Relaxed structures: P21/m HfSe3(001) on R-3c Ga2O3(01-12)

4 cells of HfSe3(001) on 3 of Ga2O3(01-12), with [100] along [01-1-1]; the film is strained by +0.4% and −1.1% in the plane and +0.3% along its normal. The learned potential PET-MAD placed the film on the substrate, for up to three pairs of terminations. DFT then relaxed up to 6 Å on each side of the interface, with the rest of the substrate held and the rest of the film rigid, and the same atoms of each slab alone.

The interface (60 Ga, 24 Hf, 90 O and 72 Se atoms), relaxed in r2SCAN+rVV10:
246
Lattice="0 5.3197 0 -14.9564 0 0 0 0 57.6" pbc="T T F"
O -13.194 0.865 6.607
O -8.208 0.865 6.607
O -3.223 0.865 6.607
O -14.223 3.525 6.608
O -9.237 3.525 6.608
O -4.252 3.525 6.608
Ga -12.637 2.64 7.033
Ga -7.651 2.64 7.033
Ga -2.666 2.64 7.033
Ga -14.779 5.299 7.032
Ga -9.793 5.299 7.032
Ga -4.808 5.299 7.032
O -10.928 1.434 7.596
O -5.942 1.434 7.596
O -0.957 1.434 7.596
O -11.503 4.095 7.596
O -6.517 4.095 7.596
O -1.532 4.095 7.596
Ga -12.418 0.275 8.408
Ga -7.432 0.275 8.408
Ga -2.447 0.275 8.408
Ga -10.014 2.933 8.408
Ga -5.028 2.933 8.408
Ga -0.043 2.933 8.408
O -13.243 2.186 8.84
O -8.258 2.186 8.84
O -3.272 2.186 8.84
O -14.172 4.846 8.839
O -9.186 4.846 8.839
O -4.201 4.846 8.839
O -11.696 0.429 10.193
O -6.71 0.429 10.193
O -1.725 0.429 10.193
O -10.737 3.087 10.193
O -5.751 3.087 10.193
O -0.766 3.087 10.193
Ga -12.466 2.326 10.565
Ga -7.48 2.326 10.565
Ga -2.495 2.326 10.565
Ga -14.954 4.985 10.563
Ga -9.968 4.985 10.563
Ga -4.983 4.985 10.563
O -13.976 1.133 11.321
O -8.991 1.133 11.321
O -4.005 1.133 11.321
O -13.444 3.793 11.321
O -8.458 3.793 11.321
O -3.473 3.793 11.321
Ga -9.971 2.605 12.086
Ga -4.986 2.605 12.086
Ga 0 2.605 12.086
Ga -12.464 5.265 12.086
Ga -7.478 5.265 12.086
Ga -2.493 5.265 12.086
O -11.707 1.842 12.423
O -6.722 1.842 12.423
O -1.736 1.842 12.423
O -10.727 4.502 12.423
O -5.742 4.502 12.423
O -0.756 4.502 12.423
O -13.22 0.101 13.851
O -8.235 0.101 13.851
O -3.249 0.101 13.851
O -14.2 2.76 13.851
O -9.215 2.76 13.851
O -4.229 2.76 13.851
Ga -12.464 1.997 14.188
Ga -7.478 1.997 14.188
Ga -2.493 1.997 14.188
Ga -9.971 4.657 14.188
Ga -4.986 4.657 14.188
Ga 0 4.657 14.188
O -10.951 0.809 14.952
O -5.966 0.809 14.952
O -0.98 0.809 14.952
O -11.484 3.469 14.952
O -6.498 3.469 14.952
O -1.513 3.469 14.952
Ga -9.971 2.281 15.717
Ga -4.986 2.281 15.717
Ga 0 2.281 15.717
Ga -12.464 4.941 15.717
Ga -7.478 4.941 15.717
Ga -2.493 4.941 15.717
O -13.22 1.518 16.054
O -8.235 1.518 16.054
O -3.249 1.518 16.054
O -14.2 4.178 16.054
O -9.215 4.178 16.054
O -4.229 4.178 16.054
O -10.727 2.437 17.482
O -5.742 2.437 17.482
O -0.756 2.437 17.482
O -11.707 5.097 17.482
O -6.722 5.097 17.482
O -1.736 5.097 17.482
Ga -12.464 1.674 17.819
Ga -7.478 1.674 17.819
Ga -2.493 1.674 17.819
Ga -9.971 4.333 17.819
Ga -4.986 4.333 17.819
Ga 0 4.333 17.819
O -13.975 0.482 18.558
O -8.991 0.482 18.552
O -4.006 0.483 18.557
O -13.444 3.142 18.557
O -8.46 3.142 18.554
O -3.473 3.143 18.56
Ga -9.974 1.942 19.319
Ga -4.983 1.949 19.327
Ga -0.004 1.945 19.32
Ga -12.467 4.606 19.327
Ga -7.475 4.604 19.317
Ga -2.491 4.609 19.325
O -11.701 1.188 19.709
O -6.713 1.192 19.699
O -1.733 1.193 19.698
O -10.738 3.848 19.703
O -5.746 3.851 19.707
O -0.76 3.853 19.697
O -14.189 2.073 21.038
O -9.194 2.066 21.033
O -8.258 4.733 21.028
O -3.251 4.743 21.05
O -4.226 2.074 21.055
O -13.23 4.729 21.055
Ga -12.449 1.338 21.487
Ga -2.485 1.339 21.476
Ga -7.434 1.352 21.473
Ga -10.015 4.011 21.475
Ga -4.988 4.003 21.483
Ga -0.026 4.002 21.472
O -10.953 0.164 22.316
O -5.951 0.161 22.295
O -0.98 0.155 22.29
O -11.499 2.819 22.309
O -6.497 2.825 22.311
O -1.525 2.813 22.281
Ga -9.823 1.646 22.833
Ga -14.843 1.651 22.847
Ga -7.614 4.314 22.819
Ga -4.841 1.652 22.906
Ga -12.624 4.303 22.9
Ga -2.606 4.318 22.891
O -13.251 0.766 23.248
O -8.225 0.761 23.236
O -9.212 3.426 23.217
O -4.206 3.436 23.242
O -3.242 0.769 23.273
O -14.231 3.419 23.251
Se -5.23 1.871 25.85
Se -1.539 4.171 25.796
Se -12.581 4.179 25.851
Se -1.377 1.817 25.956
Se -8.992 1.889 25.998
Se -5.247 4.234 26.049
Se -12.64 1.824 26.097
Se -8.905 4.257 26.087
Hf -3.336 3.011 27.529
Hf -14.525 3.064 27.538
Hf -7.084 3.017 27.605
Hf -10.785 3.059 27.629
Se -3.323 0.365 28.549
Se -14.542 0.386 28.551
Se -10.803 0.388 28.597
Se -7.062 0.37 28.586
Se -5.172 3.021 29.533
Se -1.456 3.041 29.495
Se -12.7 3.051 29.547
Se -8.924 3.033 29.587
Hf -12.672 0.377 30.54
Hf -8.933 0.377 30.54
Hf -5.193 0.377 30.54
Hf -1.454 0.377 30.54
Se -14.541 4.503 32.133
Se -10.802 4.503 32.133
Se -7.063 4.503 32.133
Se -3.324 4.503 32.133
Se -14.541 1.549 32.164
Se -10.802 1.549 32.164
Se -7.063 1.549 32.164
Se -3.324 1.549 32.164
Se -12.672 0.127 35.422
Se -8.933 0.127 35.422
Se -5.194 0.127 35.422
Se -1.455 0.127 35.422
Se -12.671 3.081 35.391
Se -8.932 3.081 35.391
Se -5.193 3.081 35.391
Se -1.454 3.081 35.391
Hf -14.541 4.252 37.015
Hf -10.802 4.252 37.015
Hf -7.063 4.252 37.015
Hf -3.324 4.252 37.015
Se -14.541 1.595 38.013
Se -10.802 1.595 38.013
Se -7.063 1.595 38.013
Se -3.324 1.595 38.013
Se -12.672 4.253 38.982
Se -8.933 4.253 38.982
Se -5.194 4.253 38.982
Se -1.454 4.253 38.982
Hf -12.672 1.595 39.98
Hf -8.933 1.595 39.98
Hf -5.193 1.595 39.98
Hf -1.454 1.595 39.98
Se -14.541 0.401 41.573
Se -10.802 0.401 41.573
Se -7.063 0.401 41.573
Se -3.324 0.401 41.573
Se -14.541 2.767 41.604
Se -10.802 2.767 41.604
Se -7.063 2.767 41.604
Se -3.324 2.767 41.604
Se -12.671 4.298 44.831
Se -8.932 4.298 44.831
Se -5.193 4.298 44.831
Se -1.454 4.298 44.831
Se -12.672 1.345 44.862
Se -8.933 1.345 44.862
Se -5.194 1.345 44.862
Se -1.455 1.345 44.862
Hf -14.541 0.151 46.455
Hf -10.802 0.151 46.455
Hf -7.063 0.151 46.455
Hf -3.324 0.151 46.455
Se -14.543 2.812 47.459
Se -10.803 2.812 47.459
Se -7.064 2.812 47.459
Se -3.325 2.812 47.459
Se -12.671 0.146 48.422
Se -8.932 0.146 48.422
Se -5.193 0.146 48.422
Se -1.454 0.146 48.422
Hf -12.674 2.807 49.429
Hf -8.935 2.807 49.429
Hf -5.196 2.807 49.429
Hf -1.457 2.807 49.429
Se -14.547 1.622 51.021
Se -10.808 1.622 51.021
Se -7.069 1.622 51.021
Se -3.329 1.622 51.021
Se -14.54 3.98 51.046
Se -10.801 3.98 51.046
Se -7.061 3.98 51.046
Se -3.322 3.98 51.046

The strained slab of P21/m HfSe3(001) alone (24 Hf and 72 Se atoms), relaxed in r2SCAN+rVV10:
96
Lattice="0 5.3197 0 -14.9564 0 0 0 0 38.4" pbc="T T F"
Se -8.923 1.852 6.649
Se -1.445 1.851 6.649
Se -12.662 1.847 6.656
Se -5.184 1.848 6.654
Se -12.676 4.213 6.67
Se -8.937 4.217 6.676
Se -5.198 4.213 6.671
Se -1.459 4.216 6.676
Hf -14.539 3.024 8.277
Hf -10.8 3.025 8.277
Hf -7.061 3.025 8.277
Hf -3.322 3.025 8.277
Se -14.538 0.366 9.278
Se -10.799 0.366 9.278
Se -7.06 0.366 9.278
Se -3.321 0.366 9.278
Se -12.669 3.023 10.242
Se -8.93 3.023 10.242
Se -5.191 3.023 10.242
Se -1.452 3.023 10.242
Hf -12.668 0.365 11.244
Hf -8.929 0.365 11.244
Hf -5.19 0.365 11.244
Hf -1.451 0.365 11.244
Se -14.538 4.491 12.837
Se -10.799 4.491 12.837
Se -7.059 4.491 12.837
Se -3.32 4.491 12.837
Se -14.538 1.537 12.868
Se -10.799 1.537 12.868
Se -7.06 1.537 12.868
Se -3.321 1.537 12.868
Se -12.669 0.115 16.127
Se -8.93 0.115 16.127
Se -5.19 0.115 16.127
Se -1.451 0.115 16.127
Se -12.668 3.068 16.095
Se -8.929 3.068 16.095
Se -5.19 3.068 16.095
Se -1.451 3.068 16.095
Hf -14.538 4.24 17.719
Hf -10.799 4.24 17.719
Hf -7.06 4.24 17.719
Hf -3.321 4.24 17.719
Se -14.538 1.583 18.717
Se -10.799 1.583 18.717
Se -7.06 1.583 18.717
Se -3.321 1.583 18.717
Se -12.668 4.24 19.686
Se -8.929 4.24 19.686
Se -5.19 4.24 19.686
Se -1.451 4.24 19.686
Hf -12.668 1.583 20.684
Hf -8.929 1.583 20.684
Hf -5.19 1.583 20.684
Hf -1.451 1.583 20.684
Se -14.538 0.389 22.277
Se -10.799 0.389 22.277
Se -7.059 0.389 22.277
Se -3.32 0.389 22.277
Se -14.538 2.755 22.308
Se -10.799 2.755 22.308
Se -7.06 2.755 22.308
Se -3.321 2.755 22.308
Se -12.668 4.286 25.535
Se -8.929 4.286 25.535
Se -5.19 4.286 25.535
Se -1.451 4.286 25.535
Se -12.669 1.333 25.567
Se -8.93 1.333 25.567
Se -5.19 1.333 25.567
Se -1.451 1.333 25.567
Hf -14.538 0.138 27.16
Hf -10.799 0.138 27.16
Hf -7.06 0.138 27.16
Hf -3.321 0.138 27.16
Se -14.539 2.799 28.163
Se -10.8 2.799 28.163
Se -7.061 2.799 28.163
Se -3.322 2.799 28.163
Se -12.668 0.133 29.126
Se -8.929 0.133 29.126
Se -5.19 0.133 29.126
Se -1.451 0.133 29.126
Hf -12.671 2.795 30.133
Hf -8.932 2.795 30.133
Hf -5.193 2.795 30.133
Hf -1.454 2.795 30.133
Se -14.544 1.61 31.725
Se -10.804 1.61 31.725
Se -7.065 1.61 31.725
Se -3.326 1.61 31.725
Se -14.536 3.968 31.75
Se -10.797 3.968 31.75
Se -7.058 3.968 31.75
Se -3.319 3.968 31.75
